Relaxed surfaces of Y4O6F (Cm)

Miller indices refer to the conventional cell with roughly a = 6.4 Å, b = 3.7 Å, c = 24.3 Å, beta = 97.2°. A slab's termination, or an adsorbate's site, needn't be the most stable one. Unless it was free, the lattice is the bulk crystal's, which may come from another functional.

A (311) slab (12 F, 72 O and 48 Y atoms), relaxed in r2SCAN with the first 49 atoms held:
132
Lattice="6.4669 0 0 -1.7188 24.5512 0 0 0 26.0919" pbc="T T F"
F 1.305 6.637 11.126
Y 2.384 16.491 11.057
Y 3.461 7.699 11.324
O 4.547 17.894 11.308
O 5.615 8.271 11.434
Y 0.243 19.298 11.558
O -1.398 24.373 11.595
O 3.464 9.957 11.742
O 2.395 19.857 11.669
Y 5.616 10.524 11.854
Y 2.387 1.046 11.983
O 0.244 21.574 11.983
O 4.542 1.599 12.088
O 1.312 11.928 12.105
Y 2.399 22.126 12.088
O 2.39 3.317 12.403
Y 3.475 13.332 12.356
Y 4.544 3.883 12.512
O -0.84 13.898 12.468
O 4.465 23.35 12.476
F 0.233 4.944 12.71
O 3.476 15.582 12.774
Y -0.839 16.148 12.887
F 4.549 6.294 12.955
O 1.324 17.551 13.137
Y 0.238 7.356 13.153
O 2.392 7.928 13.263
Y 3.487 18.956 13.387
O 1.846 24.03 13.424
O -0.828 19.515 13.498
O 0.241 9.614 13.571
Y 2.393 10.181 13.683
Y 5.631 0.703 13.812
O 3.488 21.232 13.812
O 1.319 1.256 13.917
O 4.556 11.585 13.934
Y -0.825 21.784 13.917
O 5.634 2.974 14.232
Y 0.251 12.99 14.185
Y 1.321 3.541 14.341
O 2.404 13.555 14.297
O 1.241 23.008 14.305
F 3.477 4.601 14.539
O 0.253 15.24 14.604
Y 2.405 15.806 14.716
F 1.326 5.952 14.784
Y 3.482 7.014 14.982
O 4.567 17.209 14.966
O 5.636 7.586 15.092
Y 3.759 8.865 7.695
O 5.818 9.122 7.715
O 2.448 20.528 7.984
O 0.535 0.562 8.089
O 3.679 10.886 8.083
O 5.04 18.54 8.109
Y 0.309 19.881 8.236
O 0.298 22.121 8.344
Y 2.312 1.86 8.441
O 4.461 2.395 8.374
Y -0.667 11.512 8.471
Y 2.354 22.643 8.466
O 5.462 13.778 8.574
O 2.36 4.034 8.744
O 4.427 24.064 8.663
F 4.39 7.009 8.829
Y 4.487 4.489 8.916
F 0.078 5.775 8.933
O 1.42 12.517 8.89
Y 3.344 13.875 8.894
O 3.514 16.001 9.195
Y -1 16.895 9.328
O 2.412 8.631 9.413
Y 0.226 8.056 9.468
O 3.508 0.204 9.552
Y 3.509 19.626 9.633
O 1.147 18.277 9.689
Y 5.613 1.36 9.998
O 0.238 10.261 9.981
O -0.885 20.319 9.987
Y 2.393 10.895 10.059
O 3.433 21.939 10.14
Y -0.843 22.534 10.161
O 1.296 2.016 10.305
O 5.602 3.687 10.536
O 4.496 12.192 10.47
O 1.24 23.768 10.516
Y 0.237 13.675 10.558
Y 1.287 4.26 10.658
F 3.519 5.387 10.801
O 2.351 14.253 10.768
O 0.194 15.858 10.906
Y 0.259 18.598 15.165
O 3.453 9.286 15.344
O 2.4 19.159 15.298
O -1.385 23.618 15.414
Y 5.636 9.781 15.541
O 0.253 20.784 15.597
Y 2.398 0.379 15.777
O 4.566 0.899 15.763
O 1.227 11.272 15.774
Y 2.409 21.516 15.882
O 2.39 2.645 16.039
O -0.858 13.354 16.021
Y 3.478 12.629 16.054
F 0.284 4.245 16.294
Y 4.493 3.318 16.371
O 4.538 22.605 16.357
Y -0.779 15.539 16.465
F 4.676 5.645 16.635
O 3.549 14.986 16.601
O 1.494 16.689 16.74
Y 3.534 18.353 16.847
Y 0.33 6.649 16.867
O 2.405 7.356 16.868
Y 2.388 9.424 17.177
O 4.607 11.086 17.207
O -0.797 18.673 17.153
O 1.861 23.303 17.231
O 0.308 8.971 17.302
Y 5.689 0.213 17.426
O 3.591 20.405 17.446
Y -0.737 20.933 17.457
O 1.285 0.718 17.622
Y 0.047 12.285 17.581
O 1.033 22.224 17.8
O 5.614 2.284 17.915
Y 1.245 2.967 17.897
O 2.168 12.904 17.893
Y 2.041 14.992 18.165
F 3.244 3.669 18.322
O -0.009 14.526 18.28
F 0.677 5.239 18.527

A (023) slab (12 F, 72 O and 48 Y atoms), relaxed in r2SCAN with the first 51 atoms held:
132
Lattice="6.436 0 0 -0.1535 24.7751 0 0 0 26.919" pbc="T T F"
O 5.671 24.361 11.426
Y 3.655 8.323 11.537
O 0.467 16.554 11.531
O 0.604 0.406 11.617
O 1.507 8.89 11.669
Y 4.75 17.116 11.661
Y 4.715 1.648 11.905
O 2.568 2.196 12.033
O 2.619 18.504 11.984
O 3.661 10.559 12.057
Y 1.509 11.123 12.188
Y 0.488 19.893 12.307
O 4.721 3.898 12.428
O 4.771 20.448 12.436
O 5.813 12.511 12.511
Y 2.572 4.459 12.559
F 0.428 5.51 12.803
Y 3.682 13.901 12.834
O 0.49 22.148 12.831
O 1.53 14.463 12.964
Y 4.779 22.696 12.958
F 2.582 6.847 13.114
O 2.453 23.937 13.247
Y 0.437 7.899 13.358
O 3.685 16.13 13.352
O 3.669 24.758 13.438
O 4.725 8.467 13.49
Y 1.532 16.692 13.483
Y 1.497 1.225 13.726
O 5.837 18.08 13.805
O 5.786 1.773 13.854
O 0.443 10.136 13.878
Y 4.727 10.699 14.009
Y 3.706 19.47 14.128
O 1.503 3.474 14.249
O 2.595 12.088 14.332
O 1.553 20.025 14.257
Y 5.79 4.036 14.38
F 3.646 5.087 14.624
Y 0.464 13.478 14.655
O 3.708 21.725 14.652
O 4.748 14.039 14.786
Y 1.561 22.273 14.78
F 5.8 6.424 14.935
O 5.671 23.514 15.068
Y 3.655 7.476 15.18
O 0.467 15.707 15.173
O 1.507 8.043 15.311
Y 4.75 16.269 15.304
O 0.451 24.335 15.259
Y 4.715 0.801 15.548
F 4.166 8.949 6.091
O 5.286 0.485 7.799
Y 3.368 9.514 7.871
O 1.226 9.905 8.018
Y 4.49 2.347 8.337
O 2.38 3.048 8.348
O 3.373 11.637 8.451
Y 1.235 11.965 8.715
O 4.563 21.269 8.713
O 4.576 4.629 8.786
Y 2.526 5.157 8.947
Y 0.154 20.8 8.865
F 0.465 6.371 9.09
F 2.605 7.7 9.092
Y 4.752 23.717 9.153
O 5.757 13.253 9.286
O 1.593 15.288 9.333
O 0.33 22.833 9.252
Y 3.697 14.655 9.413
O 2.417 24.741 9.46
Y 0.411 8.711 9.677
O 4.682 9.311 9.689
O 3.7 16.929 9.711
O 3.652 0.848 9.958
Y 1.613 17.383 10.008
Y 1.485 2.032 10.052
O 5.761 2.565 10.152
O 6.061 19.035 10.243
O 0.393 10.905 10.329
Y 4.668 11.54 10.336
Y 3.746 20.425 10.539
O 1.622 20.813 10.51
O 1.474 4.286 10.62
Y 5.743 4.874 10.587
O 2.575 12.993 10.75
F 3.552 5.976 10.91
Y 0.447 14.293 11.023
O 3.707 22.6 11.029
Y 1.553 23.16 11.029
O 4.741 14.942 11.217
F 5.757 7.275 11.251
O 3.626 9.689 15.572
O 2.696 17.757 15.622
O 2.599 1.329 15.705
Y 1.477 10.274 15.882
Y 0.513 18.946 15.97
O 4.871 19.661 15.996
O 4.811 3.105 16.083
O 5.772 11.599 16.107
Y 2.646 3.66 16.334
Y 3.668 13.018 16.46
F 2.097 5.788 16.649
O 1.491 13.68 16.569
O 0.58 21.382 16.615
Y 4.852 21.764 16.58
O 3.657 15.192 16.87
Y 0.278 7.243 17.011
O 4.62 7.762 17.098
O 5.719 17.182 17.229
O 2.396 23.212 17.213
O 3.702 23.765 17.185
Y 1.334 0.583 17.332
Y 1.594 15.895 17.281
Y 4.619 9.95 17.419
O 5.692 0.927 17.536
O 0.315 9.343 17.595
O 2.62 11.306 17.57
Y 3.718 18.537 17.646
O 1.297 2.692 17.72
F 6.196 5.232 17.897
O 1.567 19.135 17.883
Y 5.656 3.084 18.046
Y 0.556 12.732 18.167
O 4.9 13.181 18.345
O 3.804 20.802 18.265
F 3.653 3.758 18.448
Y 1.763 21.127 18.429
O 1.747 23.484 18.544
Y 4.874 15.444 18.627
O 0.59 14.811 18.847
O 3.244 16.857 18.863
